Relaxed structures: NiSi2 on GaSb(110)

The contact is strained to fit the semiconductor's face, in one or more orientations, and the learned potential PET-MAD chose the terminations. DFT then relaxed each cell, with the semiconductor's middle held.

A periodic cell with two interfaces (Ga36Ni28Sb36Si54), relaxed in r2SCAN:
154
Lattice="4.3361 6.1322 0 -8.6722 6.1322 0 -4.2399 0.0529 39.6665" pbc="T T T"
Sb -2.168 1.533 1.084
Ga -8.672 6.132 1.084
Ga -4.336 6.132 1.084
Ga 0 6.132 1.084
Sb -6.504 7.665 1.084
Sb -2.168 7.665 1.084
Ga -2.168 3.066 3.252
Sb -4.336 4.599 3.252
Sb 0 4.599 3.252
Ga -6.504 9.198 3.252
Ga -2.168 9.198 3.252
Sb -4.336 10.731 3.252
Sb -2.168 1.533 5.42
Ga -8.672 6.132 5.42
Ga -4.336 6.132 5.42
Ga 0 6.132 5.42
Sb -6.504 7.665 5.42
Sb -2.168 7.665 5.42
Ga -2.179 3.066 7.601
Sb -4.354 4.581 7.581
Sb 0.002 4.593 7.571
Ga -6.481 9.243 7.559
Ga -2.186 9.179 7.614
Sb -4.324 10.78 7.598
Ga -4.41 6.108 9.727
Ga 0.014 6.101 9.742
Ga -8.661 6.312 9.677
Sb -2.187 7.558 9.738
Sb -6.464 7.749 9.733
Sb -2.227 1.599 9.819
Sb -4.154 10.792 11.705
Sb 0.002 4.448 11.824
Sb -4.518 4.682 11.963
Ga -2.108 8.973 11.955
Ga -6.361 9.104 12.039
Ga -2.413 3.028 12.126
Si 1.221 5.838 14.022
Si -1.074 7.462 14.021
Ni -0.954 5.097 14.124
Si -5.498 5.924 14.091
Si -7.739 7.481 14.113
Ni -3.159 1.925 14.197
Ni -7.748 5.206 14.159
Ni -5.59 8.254 14.211
Si -3.38 8.963 14.168
Si -5.536 10.55 14.177
Si -1.042 2.722 14.269
Si -4.342 2.846 15.917
Si -6.563 4.382 15.931
Si -2.223 5.858 15.868
Si -0.074 4.365 16.039
Si -4.416 7.43 16.003
Si -2.21 1.294 16.1
Ni -4.417 5.157 16.058
Si -8.737 5.902 16.055
Ni -2.231 8.203 16.052
Si -6.558 8.94 16.122
Ni -6.583 11.242 16.195
Ni -8.701 8.187 16.265
Si -3.331 4.379 17.909
Ni -1.16 5.146 17.95
Si -1.156 7.446 17.912
Ni -3.327 2.076 18.016
Si -1.165 2.85 18.024
Ni -7.634 5.114 17.962
Si -5.451 5.876 17.952
Si 1.002 5.907 18.008
Si -7.609 7.414 18.046
Ni -5.446 8.178 18.041
Si -3.275 8.942 17.956
Si -5.469 10.478 17.999
Si -2.229 5.899 19.849
Si -2.244 1.31 19.918
Si -4.394 2.834 19.903
Si -6.548 4.35 19.86
Si -0.077 4.383 19.87
Ni -4.389 5.126 19.884
Si -8.718 5.884 19.881
Si -4.376 7.419 19.918
Ni -8.727 8.198 19.935
Ni -2.212 8.188 19.902
Si -6.54 8.955 19.919
Ni -6.563 11.263 19.908
Ni -3.332 2.083 21.82
Si -1.172 2.846 21.82
Si -3.329 4.377 21.813
Ni -7.62 5.101 21.751
Ni -1.168 5.15 21.75
Si -5.456 5.875 21.812
Si 1.004 5.92 21.809
Si -7.626 7.41 21.818
Ni -5.445 8.181 21.832
Si -3.27 8.938 21.845
Si -5.46 10.491 21.793
Si -1.159 7.445 21.851
Ni -8.748 8.187 23.615
Ni -6.55 11.27 23.597
Si -0.039 4.375 23.692
Ni -4.402 5.118 23.702
Si -8.753 5.896 23.664
Si -6.581 8.991 23.718
Si -2.236 1.291 23.774
Si -4.347 2.817 23.841
Si -6.592 4.371 23.763
Si -2.216 5.877 23.775
Si -4.394 7.44 23.832
Ni -2.207 8.201 23.789
Ni -1.116 5.048 25.518
Ni -7.741 5.212 25.544
Ni -3.205 2.074 25.63
Si -5.531 5.892 25.594
Si -0.956 7.306 25.641
Si -7.691 7.502 25.598
Ni -5.573 8.252 25.579
Si -5.538 10.525 25.65
Si -0.982 2.827 25.749
Si -3.294 4.388 25.731
Si -3.409 9.057 25.707
Ga 1.078 5.67 26.107
Ga -8.433 6.042 27.729
Sb -1.983 1.473 27.84
Ga -4.264 5.932 27.769
Sb -2.381 7.823 27.761
Sb -6.282 7.776 28.042
Sb 0.071 4.929 29.626
Ga -6.417 3.123 30.032
Ga -1.899 3.172 29.961
Sb -4.19 4.525 29.97
Sb -8.551 4.669 29.99
Ga -6.518 9.499 30.034
Ga 0.114 6.102 32
Ga -8.553 6.238 32.121
Ga -4.255 6.184 32.063
Sb -10.743 7.711 32.085
Sb -2.05 7.658 32.115
Sb -6.4 7.768 32.065
Ga -6.408 3.119 34.246
Ga -2.072 3.119 34.246
Sb -8.576 4.652 34.246
Sb -4.24 4.652 34.246
Ga -6.408 9.251 34.246
Sb -8.576 10.784 34.246
Ga -8.576 6.185 36.414
Ga -4.24 6.185 36.414
Ga 0.096 6.185 36.414
Sb -10.744 7.718 36.414
Sb -6.408 7.718 36.414
Sb -2.072 7.718 36.414
Ga -6.408 3.119 38.583
Ga -2.072 3.119 38.583
Sb -8.576 4.652 38.583
Sb -4.24 4.652 38.583
Ga -6.408 9.251 38.583
Sb -8.576 10.784 38.583
